Relaxed structures: LuTi on amorphous ZrO2

The learned potential PET-MAD made the oxide and the electrode by melting and quenching. DFT then relaxed the atoms toward forces of 0.1 eV/Å.

A periodic stack of oxide and electrode (Lu26O84Ti25Zr42), relaxed in r2SCAN:
177
Lattice="10.5 0 0 0 10.5 0 0 0 24.8787" pbc="T T T"
Zr 3.329 2.678 0.11
Zr 3.408 9.544 0.137
Zr 1.042 6.085 0.317
Zr 9.267 9.356 0.62
O 7.938 7.677 0.771
Zr 10 2.501 1.012
Zr 6.675 1.04 1.097
O 5.193 2.724 1.196
O 4.719 8.23 1.179
O 0.042 0.46 1.28
O 3.135 0.732 1.285
O 0.333 4.361 1.346
O 0.129 7.798 1.297
O 7.95 2.817 1.481
Zr 6.66 4.442 1.864
O 4.909 5.868 1.944
O 7.677 9.858 1.933
O 2.685 3.136 2.051
O 2.459 8.96 2.222
O 2.076 6.185 2.289
Zr 1.593 0.391 2.619
Zr 7.069 7.97 2.56
O 7.552 5.968 2.806
Zr 3.823 7.426 2.912
O 5.747 0.918 2.993
O 0.243 2.39 3.129
Zr 4.275 2.53 3.189
Zr 1.33 4.231 3.268
Zr 0.803 7.663 3.283
O 5.772 3.847 3.553
O 0.434 9.633 3.697
O 0.067 5.831 3.91
O 8.658 7.995 3.87
O 5.504 8.052 3.926
O 8.528 0.807 4.126
O 2.85 1.104 4.107
O 3.088 4.041 4.328
O 8.338 3.977 4.374
O 2.516 7.585 4.519
Zr 8.681 5.975 4.675
Zr 6.621 0.755 4.834
Zr 9.529 2.397 5.066
Zr 9.46 9.611 5.197
O 5.025 2.149 5.252
O 0.707 3.698 5.477
Zr 6.378 3.925 5.631
O 6.75 6.037 5.705
O 0.118 7.982 5.832
O 7.463 9.639 5.81
Zr 3.537 0.777 5.96
O 10.445 0.763 6
O 7.584 2.06 6.162
Zr 6.093 8.044 6.225
O 5.155 10.173 6.17
Zr 2.705 3.965 6.343
Zr 2.039 7.798 6.64
O 4.661 4.492 6.727
O 4.161 7.776 6.886
O 2.425 9.894 6.938
O 2.121 5.749 7.046
Lu 10.324 4.661 7.33
O 3.127 2.18 7.385
Ti 7.617 5.829 7.619
Ti 9.602 7.816 7.743
Lu 7.501 10.382 7.946
Lu 0.553 0.15 7.997
Ti 7.633 3.004 7.968
Ti 5.059 3.153 8.323
Lu 4.614 6.132 8.26
Lu 4.099 9.473 8.612
Ti 1.876 5.426 9.049
Ti 2.212 2.631 9.207
Ti 7.037 7.792 9.251
Ti 1.133 8.004 9.727
Lu 9.645 2.672 9.826
Ti 6.65 4.672 10.108
Lu 9.379 5.941 10.199
Lu 6.531 1.722 10.63
Ti 4.04 4.051 10.625
Lu 9.127 9.368 10.905
Ti 1.946 10.017 10.962
Lu 3.583 7.021 11.19
Ti 3.267 1.705 11.479
Lu 1.337 4.404 11.743
Lu 5.202 9.642 11.729
Ti 6.491 6.896 12.091
Lu 0.01 1.434 12.475
Lu 7.993 3.939 12.975
Ti 8.977 6.812 13.056
Lu 1.204 7.734 13.091
Ti 5.046 5.019 13.173
Lu 2.894 10.476 13.895
Ti 4.667 7.714 13.957
Lu 7.55 9.356 13.995
Lu 5.478 1.966 14.076
Ti 2.699 4.19 14.309
Ti 0.027 4.862 14.372
Ti 6.932 6.487 14.844
Ti 10.428 10.141 14.792
Ti 0.874 2.24 14.972
Ti 8.637 1.493 15.167
Lu 10.066 7.356 15.913
Lu 2.831 6.683 16.09
Lu 5.085 4.473 16.225
Ti 1.969 9.495 16.359
Lu 5.217 9.649 16.439
Lu 8.433 4.206 16.548
Ti 1.048 4.116 16.757
Lu 3.151 1.803 17.104
Ti 6.595 1.841 17.32
Lu 8.331 9.508 17.28
Lu 10.45 1.412 17.602
O 4.24 6.066 17.71
O 4.822 3.092 17.849
O 9.549 7.737 18.104
O 1.942 10.457 18.099
Zr 6.289 6.703 18.179
O 6.452 8.72 18.218
O 4.832 0.404 18.269
O 1.639 5.117 18.525
O 9.959 3.492 18.551
O 7.947 5.53 18.82
Zr 10.158 5.925 18.793
Zr 0.646 8.804 18.971
O 2.819 2.035 19.418
O 6.749 2 19.357
Zr 3.045 6.511 19.407
O 8.639 9.835 19.59
Zr 6.608 10.452 19.623
Zr 7.976 3.626 19.663
Zr 3.394 10.476 19.737
Zr 4.689 3.006 19.834
Zr 1.313 3.475 19.779
O 2.646 8.55 19.846
O 5.147 6.727 19.962
O 3.24 4.458 20.381
O 10.359 5.008 20.642
O 5.12 9.429 20.732
O 6.166 4.053 20.794
O 4.747 1.325 20.942
O 0.222 8.388 21.098
O 2.128 0.015 21.377
O 8.832 2.893 21.38
O 2.856 6.778 21.565
Zr 8.925 9.22 21.56
O 7.446 7.788 21.684
O 7.249 0.112 21.827
Zr 5.358 7.625 21.777
O 1.37 3.045 21.899
Zr 2.026 8.554 22.177
O 9.985 0.423 22.336
Zr 2.868 4.825 22.465
O 7.89 5.209 22.519
Zr 9.857 4.548 22.613
Zr 5.181 0.364 22.681
O 4.765 5.737 22.716
Zr 1.353 1.153 22.912
Zr 8.385 1.589 22.868
Zr 6.102 4.126 22.871
O 4.039 9.056 22.91
O 4.16 3.332 23.048
O 1.116 5.498 23.157
O 6.462 2.148 23.356
O 3.395 1.003 23.607
O 9.11 8.645 23.59
Zr 7.918 6.934 23.752
O 5.962 7.538 23.791
O 1.537 9.681 23.847
O 9.473 3.005 23.917
O 9.601 5.889 24.292
O 2.698 7.413 24.514
O 1.339 2.272 24.647
O 5.471 0.003 24.743
O 3.028 4.833 24.713
O 8.386 0.668 24.754
O 6.381 5.062 24.759
Zr 4.566 6.42 24.873

A periodic stack of oxide and electrode (Lu26O84Ti25Zr42), relaxed in r2SCAN:
177
Lattice="10.5 0 0 0 10.5 0 0 0 24.8218" pbc="T T T"
Zr 6.772 0.924 0.05
Zr 6.598 5.32 0.215
O 5.493 9.643 0.163
Zr 3.82 0.334 0.311
Zr 1.659 3.768 0.433
Zr 9.029 9.153 0.962
O 2.746 2.002 1.06
Zr 9.146 3.473 1.199
O 2.973 7.139 1.191
O 10.411 5.175 1.288
O 5.317 1.478 1.403
O 10.449 7.607 1.591
Zr 1.696 8.694 1.592
O 0.287 10.232 1.564
O 7.843 0.187 1.727
O 3.062 4.568 1.706
O 5.717 4.303 1.796
O 0.411 2.779 1.913
O 7.946 5.174 1.995
O 3.009 10.198 2.247
Zr 4.228 2.949 2.384
O 8.127 8.016 2.541
Zr 1.264 1.151 2.822
O 8.051 2.719 2.851
Zr 9.423 6.389 2.895
Zr 3.356 6.261 2.961
Zr 7.225 0.922 3.591
Zr 6.837 4.273 3.607
O 2.201 8.031 3.58
O 5.658 10.008 3.624
O 2.733 2.548 3.768
O 10.085 1.246 3.927
O 5.701 2.426 3.889
O 4.768 7.512 3.91
O 4.462 4.778 4.015
O 1.795 5.586 4.104
Zr 6.78 8.355 4.096
O 9.129 4.603 4.27
Zr 3.648 9.541 4.307
O 7.208 6.273 4.465
O 1.872 0.105 4.569
O 10.021 7.165 4.628
O 8.078 9.812 4.712
Zr 9.562 2.736 5.109
Zr 2.753 4.124 5.181
O 7.669 1.822 5.513
Zr 1.558 7.177 5.623
O 4.265 0.526 5.737
O 0.98 3.245 5.836
Zr 5.385 6.18 5.787
O 6.221 4.244 5.898
Zr 8.835 5.902 6.003
O 6.121 8.173 6.124
Zr 2.147 1.335 6.234
Zr 5.569 2.243 6.176
O 3.146 8.646 6.157
O 3.286 5.876 6.354
Zr 9.367 9.718 6.385
O 10.1 1.214 6.72
O 3.549 2.915 6.675
O 0.58 8.626 6.701
O 0.284 5.928 6.79
O 8.846 3.854 6.864
O 8.637 7.814 6.981
Lu 4.918 9.647 7.362
Ti 8.248 1.633 7.615
Ti 6.973 7.452 7.948
Lu 0.266 4.074 7.974
Ti 1.917 9.297 7.985
Lu 7.033 4.417 8.153
Ti 0.661 1.035 8.542
Lu 3.798 6.369 8.583
Lu 10.178 7.339 8.572
Lu 3.379 3.095 8.827
Ti 6.028 1.68 9.126
Ti 7.593 10.004 9.465
Ti 10.23 10.211 10.24
Ti 8.358 2.167 10.372
Lu 5.1 8.578 10.437
Ti 1.833 5.249 10.494
Lu 3.216 0.687 10.693
Ti 0.53 2.82 10.715
Ti 9.659 5.129 10.703
Lu 1.798 8.232 10.867
Lu 7.081 6.267 11.053
Lu 5.431 3.68 11.371
Ti 9.112 8.168 11.431
Ti 6.293 0.769 11.691
Ti 0.869 1.075 12.641
Ti 8.819 0.256 12.716
Lu 3.743 6.334 12.721
Ti 1.954 3.664 12.947
Ti 0.699 6.144 12.868
Lu 8.995 3.472 13.109
Lu 6.664 8.737 13.37
Ti 0.369 9.091 13.525
Ti 4.424 2.083 13.577
Lu 3.389 9.653 13.625
Ti 9.201 6.965 14.125
Ti 7.068 1.262 14.293
Lu 6.508 5.413 14.358
Ti 2.293 1.698 14.912
Ti 9.879 1.349 15.048
Ti 8.63 9.526 15.533
Lu 3.606 4.366 15.694
Lu 0.259 4.473 15.695
Lu 1.651 7.368 15.686
Lu 5.055 8.061 16.09
Ti 0.985 10.156 16.078
Lu 4.869 0.971 16.477
Lu 7.389 3.161 16.665
Lu 8.222 6.827 17.136
Lu 1.588 2.096 17.633
O 4.816 9.653 17.631
O 0.661 4.241 17.844
O 3.635 4.378 17.937
O 1.381 7.703 18.102
O 8.482 8.907 18.145
Lu 9.141 0.717 18.234
O 5.783 2.227 18.16
Lu 5.385 5.705 18.388
Zr 2.177 5.792 18.395
Zr 2.821 9.326 18.402
O 8.41 2.953 18.567
Zr 6.41 9.093 18.84
O 9.178 6.323 19.122
Zr 10.261 8.436 19.239
O 2.86 1.01 19.336
O 0.165 2.082 19.313
Zr 4.085 2.777 19.279
Zr 10.09 4.093 19.607
O 7.437 0.412 19.685
O 3.737 6.426 19.682
O 6.484 7.165 19.777
O 5.7 4.185 19.962
Zr 7.029 2.63 20.058
O 1.047 5.529 20.155
O 4.576 9.079 20.159
O 1.381 9.15 20.366
Zr 1.086 0.702 20.501
O 3.072 3.663 20.895
O 8.291 4.318 20.878
O 5.15 1.853 20.994
Zr 8.256 6.464 21.026
O 9.069 8.348 21.048
Zr 4.838 7.139 21.159
Zr 8.485 10.376 21.533
O 0.264 3.494 21.561
O 8.083 1.914 21.815
Zr 4.607 10.462 21.763
Zr 1.81 5.019 21.966
O 6.552 9.676 22.03
O 2.616 0.147 22.139
O 10.422 0.152 22.182
O 6.68 6.783 22.298
O 2.003 7.292 22.308
O 9.773 5.858 22.416
O 3.912 5.62 22.472
Zr 4.446 3.312 22.552
Zr 1.278 9.114 22.672
Zr 9.082 3.49 22.787
O 4.473 8.378 22.773
O 4.889 1.331 23.53
O 2.723 3.424 23.497
O 5.907 4.059 23.666
Zr 6.511 8.369 23.73
Zr 3.343 7.024 23.998
O 1.566 5.65 24.105
O 10.422 8.421 24.068
O 8.043 9.916 24.067
O 10.472 3.247 24.222
O 8.48 4.838 24.316
Zr 10.017 6.393 24.371
O 2.545 9.154 24.463
O 8.074 2.39 24.618
O 5.322 6.822 24.739
O 8.053 7.355 24.773

A periodic stack of oxide and electrode (Lu26O84Ti25Zr42), relaxed in r2SCAN:
177
Lattice="10.5 0 0 0 10.5 0 0 0 25.0122" pbc="T T T"
Zr 4.151 0.681 0.052
Zr 3.683 4.316 0.143
Zr 7.372 2.378 0.186
O 5.206 2.587 0.19
O 9.071 3.593 0.257
Zr 7.157 9.547 0.426
O 1.226 8.301 0.527
O 5.436 5.468 0.641
O 0.475 0.916 0.894
O 2.559 5.842 0.889
O 9.289 9.17 1.041
O 8.184 0.764 1.111
O 2.9 10.269 1.3
O 5.634 0.261 1.489
O 10.35 6.043 1.503
O 0.825 3.497 1.587
O 7.82 5.746 1.851
O 7.121 3.17 2.033
Zr 2.224 1.745 2.1
O 3.465 3.634 2.098
Zr 9.008 7.472 2.175
Zr 5.822 6.612 2.305
O 6.963 8.44 2.329
Zr 9.206 4.083 2.361
O 4.379 7.99 2.374
Zr 1.921 8.842 2.387
Zr 9.669 0.292 2.564
Zr 5.247 2.267 2.552
Zr 1.878 5.078 2.674
O 9.695 2.215 3.172
O 10.359 8.729 3.174
O 1.213 0.211 3.315
O 1.867 7.048 3.251
Zr 5.046 9.735 3.296
O 3.815 0.931 3.473
O 0.137 4.784 3.789
O 6.351 0.89 3.853
O 1.984 2.623 4.154
O 6.079 6.024 4.201
O 5.02 3.359 4.268
O 8.602 7.187 4.33
O 3.127 9.109 4.303
O 8.423 4.074 4.419
O 3.164 5.35 4.388
O 8.877 0.003 4.544
Zr 10.494 2.901 5.023
Zr 2.443 0.517 5.104
Zr 6.559 4.178 5.238
Zr 2.771 7.173 5.151
O 5.802 9.229 5.153
Zr 9.705 8.725 5.256
Zr 7.124 0.347 5.603
Zr 3.244 3.676 5.58
Zr 9.641 5.616 5.604
O 0.758 7.225 5.722
Zr 6.846 7.464 5.82
O 0.724 1.252 6.029
O 1.286 4.274 6.053
O 3.679 1.707 6.232
O 6.901 2.312 6.428
O 4.548 7.221 6.385
O 7.623 5.569 6.484
O 4.965 4.265 6.708
O 9.576 3.573 6.805
O 2.381 9.701 6.774
O 10.15 9.325 7.159
Lu 4.375 9.18 7.401
Lu 5.095 2.228 7.772
Lu 0.756 7.593 7.914
Lu 0.843 0.43 8.015
Ti 8.369 9.001 7.966
Lu 0.767 4.18 8.116
Lu 4.415 5.798 8.15
Lu 8.305 2.636 8.213
Ti 8.432 6.197 8.273
Ti 6.51 7.672 9.524
Ti 6.005 10.274 9.717
Ti 8.714 0.217 10.088
Lu 2.932 2.626 10.245
Ti 7.173 5.217 10.254
Ti 3.984 8.367 10.504
Ti 10.095 2.12 10.649
Lu 1.753 6.067 10.676
Ti 9.722 4.593 10.934
Lu 9.249 7.77 10.89
Lu 6.807 2.508 11.232
Lu 1.167 10.151 11.325
Lu 4.555 5.465 11.677
Ti 6.221 8.544 12.079
Lu 4.467 0.487 12.286
Ti 1.459 3.435 12.552
Lu 8.291 0.127 13.005
Lu 7.668 6.083 13.102
Lu 2.518 7.973 13.169
Ti 0.176 5.572 13.291
Lu 8.888 3.159 13.806
Ti 5.663 3.922 13.984
Ti 5.244 6.87 14.295
Lu 9.908 8.217 14.385
Ti 3.509 2.26 14.478
Lu 0.885 0.535 14.552
Lu 2.932 5.34 14.817
Ti 6.195 1.428 14.928
Ti 6.92 8.671 14.851
Ti 1.159 3.251 15.176
Lu 4.111 9.738 15.19
Ti 7.09 5.208 15.921
Ti 8.292 10.411 16.249
Lu 10.18 5.332 16.479
Ti 9.812 2.261 16.627
Ti 4.716 3.69 16.602
Lu 1.514 8.145 16.985
Ti 7.203 2.564 17.235
Ti 8.717 7.719 17.2
Lu 5.439 7.476 17.388
Ti 5.625 0.257 17.542
Lu 2.428 1.732 17.704
O 1.097 6.135 17.952
O 1.785 10.037 18.178
O 3.42 7.433 18.303
O 0.179 2.132 18.383
O 3.68 3.47 18.45
O 10.097 8.348 18.459
Zr 2.892 5.418 18.667
O 4.166 0.855 18.797
Zr 10.26 10.448 18.774
Zr 7.537 5.231 18.9
O 7.268 3.133 19.005
O 5.626 9.159 19.042
Zr 3.494 9.341 19.149
Zr 5.314 2.556 19.54
Zr 10.376 6.572 19.673
Zr 7.604 8.653 19.651
O 9.335 4.78 19.826
O 6.408 6.701 19.921
O 1.314 4.719 20.214
Zr 10.424 3.033 20.32
O 1.584 8.011 20.339
O 8.908 10.248 20.311
O 0.986 1.027 20.405
O 3.644 5.605 20.594
O 9 7.466 20.912
O 5.915 4.097 21.035
O 6.097 1.264 21.142
O 3.386 10.059 21.098
O 8.891 2.421 21.331
O 3.563 2.78 21.252
Zr 5.404 6.097 21.529
O 7.045 9.151 21.746
Zr 2.307 1.245 21.878
Zr 2.434 4.561 21.999
O 4.371 7.95 22.015
Zr 8.293 0.715 22.056
Zr 2.216 8.347 22.119
O 1.071 2.936 22.2
Zr 5.247 9.875 22.24
Zr 5.521 2.78 22.591
O 6.932 6.383 22.855
O 2.147 6.482 22.873
Zr 8.574 7.722 22.85
O 4.218 1.106 23.017
O 4.248 4.492 23.149
O 0.199 8.136 23.187
O 1.835 10.172 23.231
O 6.88 1.184 23.544
O 9.966 1.236 23.526
O 8.617 9.642 23.633
O 6.947 3.825 23.697
O 9.404 6.03 23.871
O 1.555 4.463 24.08
O 5.408 9.531 24.233
Zr 0.067 9.905 24.42
Zr 0.495 2.744 24.596
Zr 0.843 6.472 24.599
Zr 7.52 5.5 24.657
O 2.556 2.227 24.904
O 7.588 7.585 24.983

A periodic stack of oxide and electrode (Lu26O84Ti25Zr42), relaxed in r2SCAN:
177
Lattice="10.5 0 0 0 10.5 0 0 0 24.8515" pbc="T T T"
O 5.842 3.771 0.025
Zr 7.509 5.159 0.084
O 8.44 2.954 0.219
O 7.794 10.4 0.21
Zr 4.017 5.81 0.341
Zr 6.748 1.787 0.422
O 10.244 1.297 0.982
O 8.206 7.077 0.979
O 3.588 7.652 1.177
O 2.46 10.383 1.194
O 0.385 3.808 1.288
O 10.242 9.141 1.287
O 3.233 4.292 1.613
O 0.394 6.667 1.678
O 5.161 1.445 1.759
O 5.991 8.876 1.877
O 7.899 4.46 2.052
O 5.403 5.962 2.106
Zr 9.256 2.806 2.32
Zr 0.897 0.147 2.36
O 7.622 1.58 2.405
Zr 1.301 5.116 2.587
Zr 3.9 2.703 2.707
Zr 9.533 7.803 2.881
Zr 4.601 7.574 3.069
Zr 6.572 10.391 3.083
O 2.303 1.598 3.298
Zr 6.729 5.178 3.513
O 8.362 9.516 3.46
O 10.197 1.385 3.62
O 10.366 3.984 3.711
O 2.951 6.725 3.805
O 0.603 9.2 3.824
O 8.162 6.585 3.872
O 5.2 3.683 3.967
O 2.486 4.111 4.086
O 0.311 6.407 4.105
O 5.386 8.97 4.471
O 5.679 0.973 4.613
Zr 1.143 2.635 4.817
O 5.458 6.369 4.807
O 7.744 4.037 4.882
Zr 9.579 10.259 5.118
Zr 3.789 5.051 5.322
Zr 9.377 5.469 5.343
Zr 1.294 7.779 5.379
Zr 6.443 2.595 5.641
O 8.222 1.433 5.916
O 0.447 1.19 6.036
Zr 6.43 7.901 6.11
O 8.072 9.19 6.102
Zr 4.53 10.332 6.141
O 2.758 9.147 6.166
O 0.135 3.899 6.265
O 2.538 6.257 6.46
O 5.27 4.108 6.64
O 7.96 6.474 6.632
Ti 9.478 2.429 7.114
O 5.805 1.449 7.35
Ti 7.503 0.099 7.355
Lu 1.439 10.488 7.448
Lu 9.401 7.962 7.537
Lu 3.911 2.693 7.789
Lu 1.156 5.062 7.8
Lu 6.807 5.112 7.919
Lu 3.359 7.704 7.9
O 5.495 7.029 7.96
Ti 5.713 9.115 8.655
Ti 9.498 0.901 9.264
Lu 6.479 1.759 9.591
Ti 8.932 3.586 9.719
Ti 7.934 9.568 9.859
Ti 5.415 6.71 10.039
Lu 3.396 0.038 10.127
Ti 3.787 4.578 10.25
Lu 1.293 2.57 10.388
Lu 0.468 9.091 10.514
Lu 8.067 6.908 10.886
Ti 6.609 4.376 10.97
Lu 0.195 5.804 11.438
Lu 3.11 7.359 11.421
Ti 4.069 2.451 11.949
Lu 5.863 9.68 11.858
Lu 8.99 1.531 12.093
Ti 2.419 4.468 12.57
Ti 8.939 9.097 12.65
Ti 4.958 5.177 12.718
Ti 2.161 0.437 12.868
Ti 1.236 8.134 13.446
Ti 6.194 2.734 13.643
Lu 8.511 4.393 13.67
Lu 6.635 7.387 13.857
Ti 4.691 0.723 14.079
Ti 1.037 2.664 14.091
Ti 3.683 8.872 14.217
Ti 9.478 7.197 14.336
Ti 0.031 0.003 14.385
Ti 7.546 10.495 14.433
Ti 0.698 5.562 14.521
Ti 3.68 3.304 14.613
Ti 3.287 6.264 14.623
Lu 5.722 5.198 16.089
Lu 2.424 0.791 16.175
Lu 9.503 1.978 16.398
Lu 5.921 1.7 16.618
Lu 1.611 7.954 16.581
Lu 5.548 8.887 16.639
Lu 9.062 9.06 16.809
Lu 8.89 5.551 16.879
Lu 1.639 4.479 17.178
O 7.789 2.292 17.787
O 0.544 2.378 17.969
O 6.98 5.24 18.006
O 5.667 0.055 18.176
O 0.171 8.752 18.242
O 5.138 2.882 18.345
O 2.825 0.893 18.355
O 1.887 6.749 18.404
O 10.31 4.952 18.453
O 4.981 7.889 18.57
Zr 7.723 0.432 18.906
O 2.929 4.355 18.911
Zr 0.719 0.234 18.968
Zr 7.065 7.09 19.139
Zr 6.861 3.482 19.214
Zr 3.68 6.272 19.164
Zr 10.374 7.042 19.306
Zr 4.098 9.788 19.367
Zr 3.518 2.505 19.546
O 8.01 8.849 19.501
Zr 10.498 3.209 19.764
O 9.524 1.191 19.96
O 2.196 9.402 20.008
O 8.598 3.784 20.369
O 5.535 6.097 20.446
O 1.553 1.895 20.49
O 4.235 0.921 20.713
O 8.634 6.625 20.683
O 6.998 0.076 21.033
O 2.883 6.649 21.012
O 10.463 8.658 20.998
O 6.204 2.969 21.053
O 0.605 4.668 21.069
O 4.711 8.842 21.159
O 3.472 3.449 21.47
Zr 8.074 1.857 21.552
Zr 8.502 8.987 21.601
Zr 1.887 8.433 21.827
Zr 9.182 5.126 22.031
Zr 5.282 0.054 22.34
Zr 5.162 7.077 22.257
Zr 2.403 1.699 22.412
O 9.038 0.182 22.548
Zr 2.158 5.212 22.492
O 0.621 6.639 22.544
O 9.501 3.075 22.553
O 6.763 8.366 22.633
O 2.94 10.16 22.693
Zr 5.313 3.457 22.763
O 7.234 4.865 22.835
O 4.234 5.212 23.143
O 6.689 1.662 23.203
O 4.245 1.776 23.317
O 3.456 7.634 23.254
O 1.733 3.438 23.416
O 0.773 1.113 23.55
O 9.058 8.338 23.697
O 1.144 8.828 23.912
O 9.486 5.311 24.111
O 5.169 9.7 24.223
Zr 10.493 2.885 24.328
Zr 9.924 10.202 24.347
O 5.91 6.675 24.414
O 2.011 5.864 24.551
Zr 0.108 7.075 24.564
Zr 3.228 9.22 24.662
Zr 7.033 8.491 24.844

A periodic stack of oxide and electrode (Lu26O84Ti25Zr42), relaxed in r2SCAN:
177
Lattice="10.5 0 0 0 10.5 0 0 0 24.5147" pbc="T T T"
Zr 4.466 5.154 0.112
Zr 6.778 8.281 0.053
Zr 9.647 0.085 0.413
Zr 2.301 2.698 0.441
Zr 2.151 7.673 0.457
Zr 7.577 2.886 0.699
O 0.778 9.345 0.774
Zr 9.791 5.693 1.031
O 5.949 9.977 1.097
O 3.408 1.126 1.159
O 0.762 1.416 1.25
O 0.884 4.021 1.455
O 6.023 4.609 1.52
O 3.261 8.99 1.475
O 3.657 6.491 1.563
O 3.488 3.845 1.698
O 6.111 2.013 1.842
O 0.91 6.645 1.759
O 6.125 7.461 1.804
O 8.479 9.331 1.806
O 8.675 1.443 1.92
O 8.753 4.159 1.905
Zr 1.917 10.443 2.289
Zr 7.013 0.259 2.699
Zr 2.288 5.237 2.738
O 8.815 6.676 2.665
Zr 6.954 5.889 2.835
Zr 10.306 2.664 2.856
Zr 4.443 8.141 2.949
Zr 5.157 3.183 3.243
O 0.713 9.153 3.473
Zr 9.337 8.518 3.561
O 1.044 1.329 3.771
O 2.887 7.033 3.935
O 5.759 9.485 3.869
O 3.153 9.812 3.933
O 0.974 4.197 4.012
O 3.757 4.653 4.107
O 6.614 4.343 4.223
O 5.611 6.812 4.164
O 8.434 10.341 4.242
O 6.232 1.575 4.301
O 3.813 2.128 4.261
O 9.321 2.45 4.69
O 0.19 7.064 5.103
O 8.189 7.878 5.131
Zr 4.457 0.354 5.23
Zr 1.908 8.457 5.187
Zr 7.812 1.315 5.679
Zr 2.799 3.364 5.691
Zr 4.064 6.19 5.664
Zr 0.468 1.194 5.825
Zr 0.049 5.083 5.764
Zr 6.324 8.34 5.775
O 4.14 8.461 5.816
O 2.602 1.22 6.15
O 2.137 5.391 6.224
O 0.474 9.604 6.258
O 6.364 10.396 6.332
Zr 6.767 4.569 6.369
O 0.771 3.159 6.542
O 4.633 4.211 6.472
O 8.696 5.326 6.614
O 5.989 6.474 6.682
Lu 9.491 7.919 6.873
O 9.282 0.925 6.979
O 7.069 2.7 7.082
Ti 3.71 8.51 7.788
Ti 1.828 6.389 7.926
Ti 1.278 9.226 8.044
Lu 3.042 1.081 8.23
Lu 6.083 10.171 8.494
Lu 4.191 4.13 8.64
Ti 5.948 7.072 8.592
Lu 1.019 3.546 8.688
Lu 8.918 5.528 8.888
Lu 9.608 0.6 9.068
Ti 6.942 2.606 9.094
Ti 8.179 8.402 9.82
Ti 3.592 6.572 10.423
Lu 0.438 7.843 10.402
Ti 4.812 1.754 10.768
Lu 6.121 5.036 10.817
Lu 3.253 9.498 10.751
Ti 7.387 0.716 11.115
Ti 6.03 8.274 11.205
Ti 0.921 5.335 11.273
Lu 1.406 1.571 11.367
Lu 9.168 3.265 11.388
Ti 3.24 4.033 11.62
Ti 8.576 6.405 11.789
Lu 9.661 9.747 12.562
Ti 6.345 2.769 12.828
Ti 3.619 0.912 13.184
Ti 2.738 6.197 13.243
Ti 6.224 0.203 13.462
Ti 5.329 6.009 13.475
Ti 4.578 8.79 13.493
Ti 0.907 4.085 13.618
Ti 8.519 1.61 13.82
Ti 2.143 9.168 13.765
Lu 0.011 6.924 14.002
Lu 7.374 7.928 14.175
Lu 8.102 4.587 14.34
Lu 3.801 3.507 14.522
Lu 0.992 1.28 14.736
Ti 3.563 7.624 15.706
Ti 3.528 10.411 15.803
Lu 6.389 2.017 15.951
Lu 8.978 10.128 16.216
Ti 1.19 8.944 16.338
Lu 1.468 5.628 16.493
Lu 5.48 5.464 16.741
Lu 6 9.35 16.701
Lu 9.691 3.046 16.88
Lu 8.728 6.581 17.158
O 2.188 10.499 17.278
O 7.343 0.513 17.518
O 4.084 6.91 17.582
O 10.198 5.084 17.766
Lu 3.319 2.864 17.994
O 1.028 2.538 18.269
O 2.26 4.77 18.292
O 6.994 5.985 18.441
Zr 3.294 8.777 18.395
Zr 0.822 0.54 18.76
O 4.868 4.362 18.756
O 5.479 9.025 18.754
O 8.903 3.124 18.989
Zr 6.931 4.011 19.101
O 8.941 7.571 19.092
Zr 8.293 0.989 19.286
Zr 0.395 4.164 19.466
Zr 0.362 7.935 19.537
Zr 3.452 5.809 19.596
Zr 6.926 7.767 19.622
O 3.606 1.686 19.763
O 6.461 2.088 19.867
O 1.789 9.505 19.871
Zr 5.188 0.302 19.997
O 9.771 10.135 19.953
O 0.847 6.063 20.315
O 5.232 6.926 20.436
O 7.225 9.79 20.461
O 2.287 3.96 20.747
O 3.971 9.497 21.013
O 1.266 1.36 21.066
O 7.277 4.466 21.071
O 8.453 1.495 21.503
O 10.037 4.111 21.48
O 3.149 6.221 21.613
O 0.176 8.379 21.65
Zr 3.106 2.286 21.694
O 7.922 7.434 21.683
Zr 8.896 9.402 21.763
O 5.052 1.468 21.934
Zr 1.726 9.836 21.921
Zr 6.813 2.565 22.028
Zr 4.395 7.788 22.092
Zr 10.258 2.17 22.31
Zr 1.452 5.222 22.264
Zr 8.394 5.629 22.546
O 10.456 0.104 22.91
O 2.871 0.751 23.137
O 1.449 3.184 23.115
O 2.599 8.382 23.117
O 5.404 9.258 23.301
O 7.403 4.066 23.509
O 10.282 5.71 23.5
O 4.015 3.373 23.638
O 5.411 6.681 23.639
O 8.265 9.515 23.722
O 6.583 1.613 23.864
O 2.493 5.723 24.044
Zr 4.851 0.557 24.137
O 9.253 2.106 24.085
O 8.138 6.574 24.466
